Relaxed structures from a DFT study of Mo(NtBu)2(NMe2)2 adsorbed on bare Co(0001)

They can include metastable forms and reference structures, such as a clean host or a free molecule. Learned potentials proposed many of the starting structures, and made any amorphous part.

A slab (C12Co112H30MoN4, net moment 199.8 μB), relaxed in r2SCAN+rVV10 with the first 56 atoms held:
159
Lattice="13.0347 0 0 -6.5174 11.2884 0 0 0 30" pbc="T T F"
Co 3.724 0.537 5
Co 10.242 0.537 5
Co -0.466 1.344 5
Co 6.052 1.344 5
Co 1.862 2.15 5
Co 8.38 2.15 5
Co 4.19 2.957 5
Co 10.707 2.957 5
Co 0 3.763 5
Co 6.517 3.763 5
Co 2.328 4.569 5
Co 8.845 4.569 5
Co -1.862 5.375 5
Co 4.655 5.375 5
Co 0.466 6.182 5
Co 6.983 6.182 5
Co -3.724 6.988 5
Co 2.793 6.988 5
Co -1.397 7.794 5
Co 5.121 7.794 5
Co 0.931 8.601 5
Co 7.448 8.601 5
Co -3.259 9.407 5
Co 3.259 9.407 5
Co -0.931 10.213 5
Co 5.586 10.213 5
Co -5.121 11.02 5
Co 1.397 11.02 5
Co 5.121 0.269 7.001
Co 11.638 0.269 7.001
Co 0.931 1.075 7.001
Co 7.448 1.075 7.001
Co 3.259 1.881 7.001
Co 9.776 1.881 7.001
Co -0.931 2.688 7.001
Co 5.586 2.688 7.001
Co 1.397 3.494 7.001
Co 7.914 3.494 7.001
Co 3.724 4.3 7.001
Co 10.242 4.3 7.001
Co -0.466 5.107 7.001
Co 6.052 5.107 7.001
Co 1.862 5.913 7.001
Co 8.38 5.913 7.001
Co -2.328 6.719 7.001
Co 4.19 6.719 7.001
Co 0 7.526 7.001
Co 6.517 7.526 7.001
Co -4.19 8.332 7.001
Co 2.328 8.332 7.001
Co -1.862 9.138 7.001
Co 4.655 9.138 7.001
Co 0.466 9.945 7.001
Co 6.983 9.945 7.001
Co -3.724 10.751 7.001
Co 2.793 10.751 7.001
Co 3.729 0.539 9.036
Co 8.387 2.144 9.046
Co 4.192 2.962 9.046
Co -0.001 3.777 9.046
Co 6.522 3.773 9.045
Co 2.33 4.573 9.048
Co 8.851 4.583 9.04
Co 4.661 5.385 9.048
Co 6.997 6.195 9.045
Co -3.278 9.398 9.037
Co 3.263 9.407 9.049
Co -0.897 10.222 9.038
Co -5.122 11.034 9.05
Co 10.242 0.538 9.059
Co -0.465 1.351 9.062
Co 6.06 1.359 9.05
Co 1.864 2.153 9.053
Co 10.711 2.961 9.055
Co -1.875 5.397 9.079
Co 0.479 6.209 9.092
Co -3.704 7.018 9.145
Co 2.795 6.993 9.052
Co -1.368 7.749 9.118
Co 5.14 7.805 9.054
Co 0.898 8.615 9.135
Co 7.48 8.604 9.087
Co 5.596 10.219 9.052
Co 1.385 11 9.101
Co 5.094 0.301 10.945
Co 7.912 3.486 10.944
Co -1.857 9.193 10.868
Co 11.642 0.272 10.986
Co 0.924 1.083 10.988
Co 7.452 1.094 10.976
Co 3.257 1.894 10.97
Co 9.782 1.878 10.982
Co -0.931 2.686 10.98
Co 5.582 2.707 10.964
Co 1.4 3.482 10.96
Co 3.74 4.294 10.965
Co 10.245 4.298 10.961
Co -0.482 5.09 10.966
Co 6.043 5.115 10.958
Co 1.909 5.89 10.982
Co 8.361 5.881 10.976
Co 4.215 6.731 10.964
Co 6.551 7.549 10.979
Co 2.339 8.335 10.961
Co 4.679 9.149 10.973
Co 6.996 9.951 10.971
Co 2.806 10.742 10.974
Co -3.734 10.772 10.957
Co -2.366 6.747 11.239
Co 0.051 7.434 11.25
Co -4.11 8.375 11.247
Co 0.443 9.973 11.234
H 8.114 5.423 12.915
N -3.193 7.709 12.873
H 1.896 5.399 13
Mo -1.369 8.766 13.095
H 7.451 0.968 13.189
N -0.158 7.353 13.186
H 6.983 7.493 13.202
N 0.426 10.185 13.238
H -0.423 4.664 13.293
H 5.705 0.62 13.37
H -3.951 10.446 13.418
H 1.981 8.793 13.541
H 2.515 10.485 13.488
C 6.706 0.281 13.645
H 9.72 5.087 13.618
H 2.515 6.912 13.726
C 8.785 5.627 13.774
C 1.71 9.808 13.823
C 1.858 6.058 13.887
C -4.038 7.125 13.974
C 7.609 7.776 14.059
H 7.669 8.863 14.087
C 0.418 6.455 14.206
H 3.279 0.504 14.32
C -0.413 5.17 14.268
C -3.421 10.707 14.337
N -2.178 9.979 14.451
H 8.26 5.192 14.631
H -1.444 5.371 14.553
H 6.83 0.402 14.729
H 2.267 5.457 14.705
H 1.676 9.881 14.922
H 0.024 4.477 14.991
H 7.091 7.429 14.958
H -4.086 10.498 15.189
H -2.35 6.977 15.343
C -3.386 7.31 15.351
C 0.414 7.129 15.586
H 1.099 7.974 15.608
H -3.415 8.349 15.664
C -1.563 10.215 15.737
H -0.551 9.812 15.77
H -0.58 7.481 15.86
H 4.997 -0.001 15.964
H 9.111 6.715 16.092
H 0.736 6.411 16.342
H -2.141 9.74 16.545

The free adsorbate (C12H30MoN4), relaxed in r2SCAN+rVV10:
47
C12H30MoN4
Mo 0.196 0.733 -0.042
C 3.365 -1.805 0.119
C 1.983 -1.734 0.781
C 2.129 -1.79 2.307
C 1.111 -2.894 0.295
N 1.381 -0.477 0.43
H 3.989 -0.976 0.457
H 3.267 -1.744 -0.966
H 3.863 -2.743 0.373
H 1.15 -1.713 2.781
H 2.596 -2.729 2.612
H 2.748 -0.963 2.659
H 0.998 -2.85 -0.789
H 0.12 -2.833 0.748
H 1.561 -3.853 0.562
C -3.051 -1.263 0.57
C -2.547 -0.674 -0.752
C -2.164 -1.798 -1.719
C -3.635 0.206 -1.382
N -1.398 0.149 -0.49
H -2.276 -1.881 1.025
H -3.305 -0.463 1.268
H -3.939 -1.877 0.403
H -1.772 -1.38 -2.648
H -1.395 -2.431 -1.275
H -3.035 -2.415 -1.953
H -3.902 1.021 -0.707
H -4.532 -0.382 -1.588
H -3.279 0.636 -2.319
C -1.294 2.614 1.816
N -0.065 1.912 1.513
C 0.97 2.186 2.488
H -1.146 3.703 1.794
H -2.068 2.359 1.096
H -1.653 2.354 2.823
H 1.227 3.255 2.505
H 1.872 1.622 2.26
H 0.635 1.914 3.5
C 2.348 1.763 -1.923
N 0.941 1.689 -1.593
C 0.12 2.402 -2.549
H 2.939 1.187 -1.213
H 2.706 2.803 -1.909
H 2.534 1.368 -2.933
H -0.935 2.307 -2.296
H 0.27 2.009 -3.565
H 0.374 3.472 -2.57

A slab (C12Co112H30MoN4, net moment 184.8 μB), relaxed in rev-vdW-DF2 with the first 56 atoms held:
159
Lattice="13.0856 0 0 -6.5428 11.3324 0 0 0 30.117" pbc="T T F"
Co 3.738 0.539 5.019
Co 10.282 0.539 5.019
Co -0.468 1.349 5.019
Co 6.076 1.349 5.019
Co 1.869 2.158 5.019
Co 8.413 2.158 5.019
Co 4.206 2.969 5.019
Co 10.749 2.969 5.019
Co 0 3.778 5.019
Co 6.542 3.778 5.019
Co 2.337 4.587 5.019
Co 8.879 4.587 5.019
Co -1.869 5.396 5.019
Co 4.673 5.396 5.019
Co 0.468 6.206 5.019
Co 7.01 6.206 5.019
Co -3.739 7.015 5.019
Co 2.804 7.015 5.019
Co -1.402 7.824 5.019
Co 5.141 7.824 5.019
Co 0.935 8.634 5.019
Co 7.477 8.634 5.019
Co -3.272 9.444 5.019
Co 3.272 9.444 5.019
Co -0.935 10.253 5.019
Co 5.608 10.253 5.019
Co -5.141 11.063 5.019
Co 1.402 11.063 5.019
Co 5.141 0.27 7.028
Co 11.683 0.27 7.028
Co 0.935 1.079 7.028
Co 7.477 1.079 7.028
Co 3.272 1.888 7.028
Co 9.814 1.888 7.028
Co -0.935 2.698 7.028
Co 5.608 2.698 7.028
Co 1.402 3.508 7.028
Co 7.945 3.508 7.028
Co 3.738 4.317 7.028
Co 10.282 4.317 7.028
Co -0.468 5.127 7.028
Co 6.076 5.127 7.028
Co 1.869 5.936 7.028
Co 8.413 5.936 7.028
Co -2.337 6.745 7.028
Co 4.206 6.745 7.028
Co 0 7.555 7.028
Co 6.542 7.555 7.028
Co -4.206 8.364 7.028
Co 2.337 8.364 7.028
Co -1.869 9.174 7.028
Co 4.673 9.174 7.028
Co 0.468 9.984 7.028
Co 7.01 9.984 7.028
Co -3.739 10.793 7.028
Co 2.804 10.793 7.028
Co -3.292 9.434 9.032
Co -0.899 10.261 9.048
Co 3.741 0.537 9.053
Co 10.287 0.537 9.072
Co -0.465 1.348 9.072
Co 6.083 1.354 9.059
Co 8.421 2.149 9.063
Co 1.87 2.157 9.066
Co 4.208 2.966 9.062
Co 10.755 2.968 9.066
Co -0.002 3.782 9.063
Co 6.548 3.78 9.055
Co 2.34 4.585 9.059
Co 8.89 4.59 9.055
Co -1.873 5.417 9.092
Co 4.677 5.398 9.06
Co 0.474 6.222 9.098
Co 7.02 6.213 9.06
Co -3.717 7.037 9.144
Co 2.805 7.016 9.066
Co -1.377 7.791 9.116
Co 5.154 7.828 9.069
Co 0.904 8.636 9.132
Co 7.506 8.631 9.094
Co 3.273 9.439 9.062
Co 5.615 10.249 9.068
Co 1.395 11.037 9.098
Co -5.143 11.067 9.068
Co -1.874 9.233 10.893
Co 5.115 0.301 10.973
Co 11.695 0.264 11.018
Co 0.934 1.081 11.016
Co 7.489 1.095 10.997
Co 3.269 1.898 11.005
Co 9.825 1.885 11.013
Co -0.933 2.686 11.009
Co 5.607 2.711 10.994
Co 1.406 3.491 10.993
Co 7.943 3.494 10.978
Co 3.757 4.303 11
Co 10.285 4.302 10.992
Co -0.481 5.104 10.997
Co 6.063 5.121 10.989
Co 1.916 5.908 11.002
Co 8.396 5.898 10.994
Co 4.229 6.749 10.996
Co 6.562 7.564 11.007
Co 2.357 8.363 10.989
Co 4.691 9.177 11.005
Co 7.024 9.983 11.008
Co -3.749 10.809 10.992
Co 2.825 10.789 10.999
Co -2.391 6.759 11.236
Co 0.067 7.468 11.233
Co -4.137 8.397 11.223
Co 0.45 10.013 11.21
H 8.076 5.436 12.887
N -3.236 7.713 12.859
H 1.938 5.425 12.999
N -0.161 7.35 13.149
Mo -1.408 8.757 13.07
H 7.446 0.95 13.181
H -0.382 4.635 13.238
H 6.981 7.555 13.188
N 0.404 10.198 13.199
H 5.686 0.585 13.339
H -3.955 10.491 13.42
H 1.967 8.799 13.503
H 2.497 10.507 13.494
C 6.694 0.247 13.623
H 9.688 5.07 13.607
C 8.755 5.631 13.757
H 2.521 6.935 13.788
C 1.684 9.815 13.803
C 1.859 6.067 13.907
C -4.092 7.127 13.963
C 7.616 7.808 14.06
H 7.698 8.901 14.109
C -0.42 5.151 14.219
C 0.402 6.448 14.185
H 3.323 0.482 14.364
C -3.423 10.724 14.357
H -1.473 5.34 14.457
N -2.191 9.968 14.466
H 8.212 5.198 14.614
H 6.808 0.356 14.718
H 2.248 5.445 14.73
H 1.625 9.866 14.911
H -0.004 4.456 14.965
H 7.083 7.451 14.957
H -4.106 10.51 15.206
H -2.406 6.885 15.337
C -3.428 7.28 15.344
C 0.357 7.113 15.574
H 1.047 7.964 15.627
H -3.401 8.325 15.663
H -0.651 7.463 15.828
H -0.558 9.766 15.794
C -1.569 10.19 15.757
H -1.507 11.269 15.991
H 9.083 6.709 16.088
H 0.662 6.384 16.34
H -2.161 9.721 16.571

A slab (C12Co112H30MoN4, net moment 187.4 μB), relaxed in vdW-DF2 with the first 56 atoms held:
159
Lattice="13.4975 0 0 -6.7487 11.6892 0 0 0 31.065" pbc="T T F"
Co 3.856 0.556 5.177
Co 10.606 0.556 5.177
Co -0.483 1.392 5.177
Co 6.267 1.392 5.177
Co 1.928 2.226 5.177
Co 8.678 2.226 5.177
Co 4.339 3.062 5.177
Co 11.087 3.062 5.177
Co 0 3.897 5.177
Co 6.748 3.897 5.177
Co 2.411 4.731 5.177
Co 9.159 4.731 5.177
Co -1.928 5.566 5.177
Co 4.82 5.566 5.177
Co 0.482 6.402 5.177
Co 7.231 6.402 5.177
Co -3.856 7.236 5.177
Co 2.892 7.236 5.177
Co -1.447 8.071 5.177
Co 5.303 8.071 5.177
Co 0.964 8.906 5.177
Co 7.712 8.906 5.177
Co -3.375 9.741 5.177
Co 3.375 9.741 5.177
Co -0.964 10.576 5.177
Co 5.784 10.576 5.177
Co -5.303 11.411 5.177
Co 1.447 11.411 5.177
Co 5.303 0.279 7.249
Co 12.051 0.279 7.249
Co 0.964 1.113 7.249
Co 7.712 1.113 7.249
Co 3.375 1.948 7.249
Co 10.123 1.948 7.249
Co -0.964 2.783 7.249
Co 5.784 2.783 7.249
Co 1.447 3.618 7.249
Co 8.195 3.618 7.249
Co 3.856 4.453 7.249
Co 10.606 4.453 7.249
Co -0.483 5.288 7.249
Co 6.267 5.288 7.249
Co 1.928 6.123 7.249
Co 8.677 6.123 7.249
Co -2.411 6.957 7.249
Co 4.339 6.957 7.249
Co 0 7.793 7.249
Co 6.748 7.793 7.249
Co -4.339 8.628 7.249
Co 2.411 8.628 7.249
Co -1.928 9.462 7.249
Co 4.82 9.462 7.249
Co 0.483 10.298 7.249
Co 7.231 10.298 7.249
Co -3.856 11.133 7.249
Co 2.892 11.133 7.249
Co 3.859 0.554 9.331
Co 6.276 1.399 9.337
Co 8.692 2.219 9.339
Co 4.342 3.061 9.349
Co 0 3.901 9.343
Co 6.754 3.9 9.34
Co 2.412 4.726 9.34
Co 9.172 4.734 9.333
Co 4.821 5.569 9.347
Co 7.237 6.41 9.335
Co 2.893 7.239 9.346
Co -3.382 9.72 9.344
Co 3.375 9.737 9.345
Co -0.922 10.575 9.349
Co 10.613 0.556 9.355
Co -0.477 1.39 9.359
Co 1.931 2.224 9.353
Co 11.098 3.061 9.352
Co -1.936 5.593 9.375
Co 0.484 6.431 9.39
Co -3.833 7.267 9.438
Co 5.317 8.076 9.352
Co 7.753 8.904 9.388
Co 5.794 10.571 9.354
Co -5.301 11.414 9.35
Co 1.436 11.377 9.388
Co -1.417 8.035 9.45
Co 0.922 8.908 9.456
Co 5.275 0.32 11.3
Co 7.729 1.138 11.315
Co 3.372 1.958 11.345
Co 5.787 2.799 11.336
Co 1.449 3.605 11.334
Co 8.194 3.604 11.316
Co 3.87 4.441 11.344
Co 10.609 4.438 11.329
Co -0.498 5.263 11.325
Co 6.248 5.286 11.328
Co 1.978 6.096 11.327
Co 8.644 6.08 11.308
Co 4.359 6.965 11.338
Co 6.771 7.805 11.338
Co 2.427 8.624 11.332
Co -1.907 9.538 11.293
Co 4.84 9.468 11.347
Co 7.249 10.295 11.35
Co -3.867 11.148 11.323
Co 2.917 11.129 11.332
Co 12.064 0.273 11.36
Co 0.964 1.114 11.358
Co 10.135 1.944 11.353
Co -0.961 2.772 11.35
Co -2.488 6.957 11.598
Co 0.482 10.361 11.643
Co 0.07 7.667 11.696
Co -4.254 8.66 11.658
H 8.435 5.682 13.398
N -3.331 7.981 13.376
H 1.935 5.746 13.575
Mo -1.485 9.011 13.571
N -0.215 7.603 13.691
H 7.291 7.879 13.687
N 0.418 10.528 13.695
H 7.656 0.928 13.793
H -0.435 4.858 13.804
H 5.917 0.568 13.872
H 1.98 9.114 14.007
H -4.007 10.847 13.95
H 2.508 10.802 14.099
C 6.904 0.222 14.178
H 9.977 5.321 14.196
C 9.043 5.877 14.291
C 1.691 10.106 14.339
C 1.817 6.313 14.504
H 2.461 7.191 14.459
C -4.213 7.39 14.495
C 7.899 8.091 14.572
H 7.998 9.172 14.66
C -0.493 5.369 14.77
C 0.334 6.681 14.754
H 3.491 0.44 14.914
C -3.487 11.054 14.884
H -1.542 5.558 14.99
N -2.255 10.26 14.996
H 8.475 5.465 15.131
H 6.968 0.27 15.272
H 2.172 5.668 15.314
H 7.346 7.722 15.441
H 1.584 10.099 15.434
H -0.095 4.688 15.529
H -4.174 10.841 15.718
H -2.565 7.118 15.925
C -3.567 7.54 15.9
C 0.259 7.346 16.158
H 0.917 8.212 16.217
H -3.521 8.577 16.213
C -1.643 10.463 16.317
H -0.752 7.658 16.41
H -0.653 10.016 16.368
H -1.555 11.532 16.549
H 9.325 6.995 16.629
H 0.584 6.626 16.914
H -2.26 10.012 17.109
